Relaxed crystal structures

NaAgSiF6 (Immm), relaxed in r2SCAN:
{"group": "Immm", "cell": {"a": 5.96, "b": 6.309, "c": 7.603}, "sites": [["Na", "2a", 0, 0, 0], ["Ag", "2b", 0, 0.5, 0.5], ["Si", "2c", 0.5, 0.5, 0], ["F", "4i", 0, 0, 0.2801], ["F", "8n", 0.2962, 0.3086, 0]]}

NaAgSiF6 (P321), relaxed in r2SCAN:
{"group": "P321", "cell": {"a": 8.928, "c": 5.292}, "sites": [["Ag", "3e", 0.3894, 0, 0], ["Na", "3f", 0.7185, 0, 0.5], ["Si", "1a", 0, 0, 0], ["Si", "2d", "1/3", "2/3", 0.4958], ["F", "6g", 0.0915, 0.9126, 0.8143], ["F", "6g", 0.3995, 0.5551, 0.6795], ["F", "6g", 0.256, 0.7689, 0.3123]]}

NaAgSiF6 (P212121), relaxed in r2SCAN:
{"group": "P2_12_12_1", "cell": {"a": 8.947, "b": 5.241, "c": 10.389}, "sites": [["Na", "4a", 0.119, 0.2569, 0.8395], ["Ag", "4a", 0.0484, 0.2532, 0.3999], ["Si", "4a", 0.261, 0.2378, 0.1221], ["F", "4a", 0.3877, 0.4189, 0.2024], ["F", "4a", 0.1207, 0.4231, 0.1798], ["F", "4a", 0.277, 0.4287, 0.9908], ["F", "4a", 0.2389, 0.0451, 0.252], ["F", "4a", 0.1393, 0.0568, 0.0368], ["F", "4a", 0.4055, 0.053, 0.0718]]}

NaAgSiF6 (Pnma), relaxed in r2SCAN:
{"group": "Pnma", "cell": {"a": 9.686, "b": 5.371, "c": 9.607}, "sites": [["Na", "4c", 0.2756, 0.25, 0.5782], ["Ag", "4c", 0.4029, 0.25, 0.9099], ["Si", "4c", -0.0128, 0.25, 0.2609], ["F", "4c", 0.092, 0.25, 0.4086], ["F", "4c", 0.8861, 0.25, 0.1227], ["F", "8d", 0.0884, 0.0233, 0.1954], ["F", "8d", 0.889, 0.0291, 0.3429]]}

NaAgSiF6 (P321), relaxed in r2SCAN:
{"group": "P321", "cell": {"a": 9.27, "c": 5.017}, "sites": [["Na", "3e", 0.3738, 0, 0], ["Ag", "3f", 0.7084, 0, 0.5], ["Si", "1a", 0, 0, 0], ["Si", "2d", "1/3", "2/3", 0.5056], ["F", "6g", 0.0969, 0.9234, 0.8088], ["F", "6g", 0.4056, 0.5674, 0.7032], ["F", "6g", 0.2685, 0.7727, 0.3088]]}

NaAgSiF6 (P-31c), relaxed in r2SCAN:
{"group": "P-31c", "cell": {"a": 5.482, "c": 9.15}, "sites": [["Ag", "2b", 0, 0, 0], ["Na", "2c", "1/3", "2/3", 0.25], ["Si", "2d", "2/3", "1/3", 0.25], ["F", "12i", 0.4147, 0.0771, 0.144]]}

NaAgSiF6 (Pnma), relaxed in r2SCAN:
{"group": "Pnma", "cell": {"a": 9.05, "b": 5.298, "c": 9.298}, "sites": [["Na", "4c", 0.1234, 0.25, 0.0485], ["Ag", "4c", 0.4796, 0.25, 0.8266], ["Si", "4c", 0.2624, 0.25, 0.4215], ["F", "4c", 0.1427, 0.25, 0.2844], ["F", "4c", 0.3839, 0.25, 0.5643], ["F", "8d", 0.1332, 0.5229, 0.845], ["F", "8d", 0.1635, 0.0221, 0.5068]]}

NaAgSiF6 (P21/c), relaxed in r2SCAN:
{"group": "P2_1/n", "cell": {"a": 5.324, "b": 9.07, "c": 9.29, "beta": 89.74}, "sites": [["Na", "4e", 0.2465, 0.3803, 0.0486], ["Ag", "4e", 0.2375, 0.5202, 0.6719], ["Si", "4e", 0.2465, 0.7345, 0.0783], ["F", "4e", 0.0067, 0.6499, 0.1642], ["F", "4e", 0.0357, 0.851, 0.0028], ["F", "4e", 0.2016, 0.6171, 0.9352], ["F", "4e", 0.2932, 0.8493, 0.2166], ["F", "4e", 0.4539, 0.6096, 0.1434], ["F", "4e", 0.484, 0.818, 0.9864]]}

NaAgSiF6 (Pna21), relaxed in r2SCAN:
{"group": "Pna2_1", "cell": {"a": 11.134, "b": 5.458, "c": 7.539}, "sites": [["Na", "4a", 0.8491, 0.9295, 0], ["Ag", "4a", 0.0498, 0.5431, 0.2542], ["Si", "4a", 0.1313, 0.0655, 0.9976], ["F", "4a", 0.2006, 0.3268, 0.0598], ["F", "4a", 0.0526, 0.8073, 0.9459], ["F", "4a", 0.2637, 0.9316, 0.9504], ["F", "4a", 0.9965, 0.2105, 0.0413], ["F", "4a", 0.1383, 0.9654, 0.21], ["F", "4a", 0.1211, 0.1674, 0.7864]]}

NaAgSiF6 (P21212), relaxed in r2SCAN:
{"group": "P2_12_12", "cell": {"a": 5.278, "b": 5.095, "c": 9.079}, "sites": [["Si", "2a", 0, 0, 0.7573], ["Na", "2b", 0, 0.5, 0.0449], ["Ag", "2a", 0, 0, 0.3828], ["F", "4c", 0.265, 0.1886, 0.7646], ["F", "4c", 0.8674, 0.1925, 0.8906], ["F", "4c", 0.8723, 0.1927, 0.6258]]}

NaAgSiF6 (P21/c), relaxed in r2SCAN:
{"group": "P2_1/n", "cell": {"a": 5.086, "b": 8.59, "c": 10.621, "beta": 92.44}, "sites": [["Na", "4e", 0.2394, 0.1194, 0.0857], ["Ag", "4e", 0.2435, 0.0565, 0.637], ["Si", "4e", 0.1782, 0.2532, 0.3639], ["F", "4e", 0.3644, 0.3558, 0.4707], ["F", "4e", 0.3449, 0.0886, 0.4019], ["F", "4e", 0.3847, 0.2942, 0.249], ["F", "4e", 0.9637, 0.2059, 0.4778], ["F", "4e", 0.983, 0.1577, 0.2556], ["F", "4e", 1.0027, 0.4198, 0.3357]]}

KNaSiF6 (P321), relaxed in r2SCAN:
{"group": "P321", "cell": {"a": 8.974, "c": 5.647}, "sites": [["K", "3e", 0.4018, 0, 0], ["Na", "3f", 0.7221, 0, 0.5], ["Si", "1a", 0, 0, 0], ["Si", "2d", "1/3", "2/3", 0.4791], ["F", "6g", 0.0883, 0.9102, 0.8245], ["F", "6g", 0.4067, 0.5628, 0.6506], ["F", "6g", 0.2457, 0.7579, 0.3055]]}

NaAgSiF6 (C2/m), relaxed in r2SCAN:
{"group": "C2/m", "cell": {"a": 7.783, "b": 7.816, "c": 8.023, "beta": 90.14}, "sites": [["Na", "4i", 0.2514, 0, 0.7076], ["Ag", "4g", 0, 0.2446, 0], ["Si", "4i", 0.2517, 0, 0.2314], ["F", "4i", 0.0351, 0, 0.2437], ["F", "4i", 0.2301, 0, 0.0157], ["F", "4i", 0.2748, 0, 0.4356], ["F", "4i", 0.4692, 0, 0.2022], ["F", "8j", 0.2475, 0.2827, 0.7776]]}
